Relaxed surfaces of Rh6Sc2B (Fm-3m)

Miller indices refer to the conventional cell with roughly a = 8.0 Å. A slab's termination, or an adsorbate's site, needn't be the most stable one. Unless it was free, the lattice is the bulk crystal's, which may come from another functional.

A (111) slab (3 B, 18 Rh and 6 Sc atoms), relaxed in r2SCAN+rVV10:
27
Lattice="5.6144 0 0 -2.8072 4.8622 0 0 0 26.439" pbc="T T F"
Rh 0 1.69 7.492
Rh -1.343 4.017 7.492
Rh 1.343 4.017 7.492
Sc 2.807 1.621 7.559
B 0 0 8.619
Rh 1.45 0.837 9.833
Rh 4.165 0.837 9.833
Sc 0 3.241 9.765
Rh 2.807 3.188 9.833
Rh 2.807 0.052 12.029
Rh 1.448 2.405 12.029
Rh 4.166 2.405 12.029
Sc 0 0 12.096
B 0 3.241 13.219
Sc 2.807 1.621 14.343
Rh 0 1.569 14.41
Rh -1.448 4.078 14.41
Rh 1.448 4.078 14.41
Rh 1.357 0.784 16.606
Rh 4.257 0.784 16.606
Rh 2.807 3.295 16.606
Sc 0 3.241 16.674
B 2.807 1.621 17.82
Sc 0 0 18.88
Rh -1.343 2.466 18.947
Rh 1.343 2.466 18.947
Rh 0 4.792 18.947

A (311) slab (5 B, 30 Rh and 10 Sc atoms), relaxed in r2SCAN+rVV10:
45
Lattice="5.6144 0 0 -2.8072 9.3105 0 0 0 25.714" pbc="T T F"
Rh 2.807 3.339 7.643
Rh -1.335 8.006 7.577
Rh 1.334 8.006 7.578
Sc 0 3.396 7.667
B -0.001 0.056 7.995
Rh 0 5.928 8.583
Sc 2.807 5.942 8.641
Rh 1.445 1.314 8.679
Rh 4.169 1.314 8.679
Rh 1.448 3.777 9.869
Rh 4.166 3.777 9.869
Sc 0 8.464 9.894
Rh 2.807 8.467 9.906
B 0 5.113 10.457
Sc 0 1.692 11.047
Rh 2.807 1.725 11.022
Rh -1.465 6.395 11.086
Rh 1.465 6.395 11.086
Rh -1.455 8.846 12.234
Rh 1.455 8.846 12.233
Rh 0 4.211 12.315
Sc 2.807 4.228 12.282
B 2.807 0.846 12.857
Sc 0 6.776 13.432
Rh 2.807 6.792 13.399
Rh 1.352 2.158 13.481
Rh 4.262 2.158 13.48
Rh -1.342 4.608 14.628
Rh 1.343 4.609 14.628
Sc 0 0.001 14.667
Rh 0 9.278 14.692
B 2.808 5.89 15.257
Rh 0 2.536 15.808
Sc 2.808 2.54 15.82
Rh -1.359 7.226 15.845
Rh 1.36 7.227 15.845
Rh 1.445 0.378 17.035
Rh 4.17 0.379 17.035
Sc 0 5.061 17.073
Rh 2.808 5.076 17.131
B 0.001 1.637 17.719
Sc 2.807 7.607 18.047
Rh 1.473 2.997 18.136
Rh 4.143 2.997 18.137
Rh 0 7.664 18.071

A (110) slab (4 B, 24 Rh and 8 Sc atoms), relaxed in r2SCAN+rVV10:
36
Lattice="5.6144 0 0 0 7.94 0 0 0 26.0326" pbc="T T F"
Rh 1.426 0 7.624
Rh 4.189 0 7.624
B 2.807 3.97 8.736
Rh 2.807 1.946 8.806
Rh 2.807 5.994 8.806
Sc 0 1.956 8.889
Sc 0 5.984 8.889
Rh 1.446 0 10.213
Rh 4.168 0 10.213
Rh 1.371 3.97 10.188
Rh 4.243 3.97 10.188
Sc 2.807 2.005 11.599
Rh 0 2.054 11.605
Rh 0 5.886 11.605
Sc 2.807 5.935 11.599
B 0 0 11.672
Rh 1.346 3.97 12.947
Rh 4.269 3.97 12.947
Rh 1.462 0 13.085
Rh 4.153 0 13.085
Rh 2.807 1.916 14.427
Sc 0 1.965 14.433
B 2.807 3.97 14.36
Sc 0 5.975 14.433
Rh 2.807 6.024 14.427
Rh 1.436 0 15.844
Rh 4.179 0 15.844
Rh 1.361 3.97 15.82
Rh 4.253 3.97 15.82
Sc 2.807 2.014 17.144
Sc 2.807 5.926 17.144
Rh 0 2.024 17.226
Rh 0 5.916 17.226
B 0 0 17.297
Rh 1.381 3.97 18.409
Rh 4.233 3.97 18.409

A (100) slab (3 B, 18 Rh and 6 Sc atoms), relaxed in r2SCAN+rVV10 with the first 9 atoms held:
27
Lattice="5.6144 0 0 0 5.6144 0 0 0 24.8931" pbc="T T F"
Rh 1.355 1.355 11.42
Rh 4.259 1.355 11.42
B 2.807 2.807 11.42
Rh 1.355 4.259 11.42
Rh 4.259 4.259 11.42
Rh 0 0 13.337
Sc 2.807 0 13.405
Sc 0 2.807 13.405
Rh 2.807 2.807 13.473
B 0 0 7.408
Rh 1.451 1.451 7.507
Rh 4.163 1.451 7.507
Rh 1.451 4.163 7.507
Rh 4.163 4.163 7.507
Sc 2.807 0 9.401
Sc 0 2.807 9.401
Rh 2.807 2.807 9.395
Rh 0 0 9.501
B 0 0 15.417
Rh 1.451 1.451 15.4
Rh 4.163 1.451 15.4
Rh 1.451 4.163 15.4
Rh 4.163 4.163 15.4
Sc 2.807 0 17.29
Sc 0 2.807 17.29
Rh 2.807 2.807 17.285
Rh 0 0 17.435

A (211) slab (7 B, 42 Rh and 14 Sc atoms), relaxed in r2SCAN+rVV10:
63
Lattice="5.6144 0 0 0 13.7525 0 0 0 26.3008" pbc="T T F"
Rh 1.456 12.566 7.586
Rh 4.159 12.566 7.586
B 0 0.096 8.233
Rh 2.807 10.384 8.317
Rh 2.807 3.381 8.438
Sc 0 10.368 8.362
Sc 0 3.433 8.478
Rh 1.445 1.21 9.12
Rh 4.169 1.21 9.12
Rh 1.336 7.994 9.107
Rh 4.278 7.994 9.107
Rh 0 5.782 9.817
Sc 2.807 5.727 9.876
B 2.807 9.14 9.908
Sc 2.807 12.607 9.945
Rh 0 12.614 9.959
Rh 1.449 3.407 10.715
Rh 4.165 3.407 10.715
Rh 1.356 10.354 10.765
Rh 4.258 10.354 10.765
Sc 0 1.154 11.525
Rh 2.807 1.185 11.498
B 0 4.624 11.51
Sc 0 8.023 11.513
Rh 2.807 7.979 11.602
Rh 1.352 12.566 12.311
Rh 4.262 12.566 12.311
Rh 1.462 5.768 12.373
Rh 4.152 5.768 12.373
Rh 0 10.338 13.1
Sc 2.807 10.325 13.145
B 2.807 0 13.15
Rh 0 3.414 13.201
Sc 2.807 3.427 13.156
Rh 1.462 7.985 13.928
Rh 4.152 7.985 13.928
Rh 1.352 1.186 13.99
Rh 4.262 1.186 13.99
Rh 2.807 5.773 14.699
Sc 0 5.73 14.787
B 0 9.129 14.791
Sc 0 12.598 14.776
Rh 2.807 12.568 14.803
Rh 1.356 3.398 15.536
Rh 4.258 3.398 15.536
Rh 1.449 10.345 15.585
Rh 4.165 10.345 15.585
Rh 0 1.139 16.342
Sc 2.807 1.146 16.355
B 2.807 4.612 16.393
Sc 2.807 8.026 16.424
Rh 0 7.97 16.484
Rh 1.336 5.759 17.193
Rh 4.278 5.759 17.193
Rh 1.445 12.543 17.181
Rh 4.169 12.543 17.181
Sc 0 10.32 17.823
Sc 0 3.384 17.939
Rh 2.807 10.371 17.863
Rh 2.807 3.369 17.984
B 0 13.656 18.067
Rh 1.456 1.187 18.714
Rh 4.159 1.187 18.714

A (221) slab (8 B, 48 Rh and 16 Sc atoms), relaxed in r2SCAN+rVV10:
72
Lattice="5.6144 0 0 0 16.8432 0 0 0 25.532" pbc="T T F"
Rh 0 1.903 7.589
Sc 2.807 1.92 7.672
Rh 1.344 4.192 8.147
Rh 4.271 4.192 8.147
B 0 16.795 8.093
Rh 1.403 12.691 8.323
Rh 4.211 12.691 8.323
Rh 2.807 6.613 8.816
Rh 0 14.911 8.801
Sc 0 6.556 8.866
Sc 2.807 14.956 8.871
Rh 1.468 8.853 9.436
Rh 4.147 8.853 9.436
Rh 1.442 0.426 9.47
Rh 4.173 0.426 9.47
B 2.807 4.688 9.461
Sc 0 2.78 10.104
Sc 2.807 11.226 10.14
Rh 0 11.295 10.079
Rh 2.807 2.726 10.154
B 0 9.368 10.744
Rh 1.361 13.552 10.774
Rh 4.254 13.552 10.774
Rh 1.356 5.158 10.854
Rh 4.259 5.158 10.854
Sc 2.807 7.497 11.412
Sc 0 15.9 11.434
Rh 2.807 15.96 11.424
Rh 0 7.427 11.479
Rh 1.457 1.378 12.053
Rh 4.157 1.378 12.053
B 2.807 14.043 12.14
Rh 1.442 9.841 12.154
Rh 4.172 9.841 12.154
Rh 0 3.81 12.74
Sc 0 12.165 12.745
Sc 2.807 3.743 12.787
Rh 2.807 12.097 12.792
B 0 1.865 13.392
Rh 1.365 6.067 13.378
Rh 4.25 6.067 13.378
Rh 1.35 14.529 13.479
Rh 4.265 14.529 13.479
Sc 2.807 0.007 14.098
Sc 0 8.41 14.12
Rh 2.807 8.48 14.053
Rh 0 16.791 14.108
Rh 1.451 10.75 14.678
Rh 4.163 10.75 14.678
Rh 1.446 2.356 14.758
Rh 4.168 2.356 14.758
B 2.807 6.54 14.788
Sc 0 4.681 15.392
Sc 2.807 13.127 15.428
Rh 0 13.181 15.378
Rh 2.807 4.612 15.453
Rh 1.339 7.055 16.096
Rh 4.275 7.055 16.096
B 0 11.219 16.071
Rh 1.366 15.482 16.062
Rh 4.249 15.482 16.062
Sc 0 0.952 16.661
Rh 2.807 0.997 16.731
Rh 0 9.294 16.716
Sc 2.807 9.352 16.666
Rh 1.404 3.216 17.209
Rh 4.21 3.216 17.209
Rh 1.464 11.715 17.385
Rh 4.151 11.715 17.385
B 2.807 15.956 17.439
Sc 0 13.987 17.86
Rh 2.807 14.004 17.943

A (221) slab (8 B, 48 Rh and 16 Sc atoms), relaxed in r2SCAN+rVV10:
72
Lattice="5.6144 0 0 0 16.8432 0 0 0 26.9007" pbc="T T F"
Rh 1.48 16.449 7.598
Rh 4.135 16.449 7.598
Rh 0 1.963 8.234
Sc 2.807 1.87 8.277
Rh 1.341 4.183 8.843
Rh 4.273 4.183 8.843
B 0 16.83 8.885
Rh 2.807 6.599 9.516
Rh 0 14.882 9.54
Sc 2.807 14.999 9.54
Sc 0 6.528 9.556
Rh 1.469 8.837 10.139
Rh 4.146 8.837 10.139
Rh 1.452 0.488 10.244
Rh 4.163 0.488 10.244
B 2.807 4.676 10.157
Sc 0 2.825 10.821
Sc 2.807 11.246 10.823
Rh 0 11.302 10.783
Rh 2.807 2.741 10.89
B 0 9.371 11.428
Rh 1.348 13.533 11.378
Rh 4.267 13.533 11.378
Rh 1.359 5.153 11.552
Rh 4.256 5.153 11.552
Sc 2.807 7.488 12.104
Sc 0 15.883 12.122
Rh 2.807 15.971 12.124
Rh 0 7.418 12.177
B 2.807 14.021 12.743
Rh 1.441 1.388 12.76
Rh 4.173 1.388 12.76
Rh 1.45 9.842 12.827
Rh 4.164 9.842 12.827
Rh 2.807 12.103 13.448
Sc 0 12.164 13.387
Sc 2.807 3.744 13.514
Rh 0 3.805 13.452
Rh 1.357 6.066 14.074
Rh 4.257 6.066 14.074
Rh 1.366 14.52 14.141
Rh 4.248 14.52 14.141
B 0 1.886 14.158
Rh 2.807 8.49 14.723
Sc 2.807 0.025 14.778
Sc 0 8.419 14.797
Rh 0 16.78 14.777
Rh 1.449 10.755 15.348
Rh 4.166 10.755 15.348
Rh 1.459 2.375 15.523
Rh 4.155 2.375 15.523
B 2.807 6.536 15.473
Rh 0 13.166 16.011
Rh 2.807 4.606 16.118
Sc 0 4.662 16.077
Sc 2.807 13.082 16.08
B 0 11.231 16.743
Rh 1.356 15.42 16.657
Rh 4.259 15.42 16.657
Rh 1.339 7.071 16.762
Rh 4.276 7.071 16.762
Sc 2.807 9.38 17.345
Sc 0 0.908 17.361
Rh 2.807 1.026 17.361
Rh 0 9.308 17.385
B 2.807 15.921 18.016
Rh 1.466 11.725 18.058
Rh 4.149 11.725 18.058
Sc 0 14.038 18.624
Rh 2.807 13.944 18.667
Rh 1.327 16.302 19.303
Rh 4.287 16.302 19.303

A (531) slab (8 B, 48 Rh and 16 Sc atoms), relaxed in r2SCAN+rVV10:
72
Lattice="9.7245 0 0 -1.6207 9.5884 0 0 0 26.1928" pbc="T T F"
Rh 0.67 7.655 7.638
Rh 4.084 4.008 8.206
Sc 3.21 8.714 8.269
Rh 8.105 8.825 8.29
B 3.25 2.177 8.41
Rh 2.406 0.397 8.775
Rh 6.391 5.221 8.795
Sc 1.681 5.253 8.835
Rh 7.367 0.364 8.871
Rh 4.925 1.594 9.416
Rh 4.075 6.423 9.354
Rh -0.813 6.485 9.407
Sc 0.015 1.682 9.486
B 8.166 4.588 9.582
Rh 7.267 2.801 10.034
Rh 2.403 2.898 10.112
Sc 6.467 7.641 10.101
Rh 1.566 7.667 10.086
Rh 0.044 4.106 10.722
Rh -0.78 8.895 10.734
Sc 4.866 4.1 10.766
Rh 4.093 8.954 10.762
B 3.273 7.101 11.107
Sc 3.257 0.564 11.406
Rh 8.059 0.572 11.397
Rh 7.278 5.321 11.414
Rh 2.389 5.282 11.451
Rh 5.703 1.749 12.033
Rh 0.84 1.841 12.066
Sc -0.013 6.557 12.084
Rh 4.931 6.564 12.177
B 0 0.002 12.455
Rh 3.175 3.043 12.736
Sc 8.097 3.009 12.707
Rh 7.27 7.739 12.766
Rh 2.418 7.844 12.815
Rh 0.823 4.21 13.378
Rh 5.696 4.315 13.427
Rh 0.066 9.011 13.457
Sc 4.868 9.045 13.486
B 4.862 2.463 13.737
Rh 8.035 5.49 14.016
Rh 4.022 0.625 14.126
Sc 3.254 5.497 14.109
Rh 8.884 0.716 14.159
Rh 0.852 6.772 14.742
Sc 1.605 1.901 14.787
Rh 6.527 1.893 14.796
Rh 5.688 6.733 14.779
B -0.031 4.953 15.085
Rh 8.873 3.1 15.431
Sc 8.1 7.954 15.427
Rh 4.022 3.159 15.459
Rh 3.197 7.948 15.471
Rh 1.675 4.387 16.107
Sc 6.499 4.413 16.092
Rh 0.838 9.156 16.081
Rh 5.699 9.253 16.159
B 4.8 7.466 16.611
Sc 4.847 0.784 16.707
Rh -0.063 0.872 16.777
Rh -0.834 5.631 16.839
Rh 4.055 5.569 16.786
Rh 7.22 2.102 17.322
Rh 2.456 2.069 17.418
Sc 1.561 6.801 17.358
Rh 6.575 6.833 17.398
B 1.613 0.288 17.783
Rh 4.861 3.229 17.902
Sc 0.032 3.34 17.924
Rh -0.842 8.046 17.987
Rh 2.571 4.399 18.555
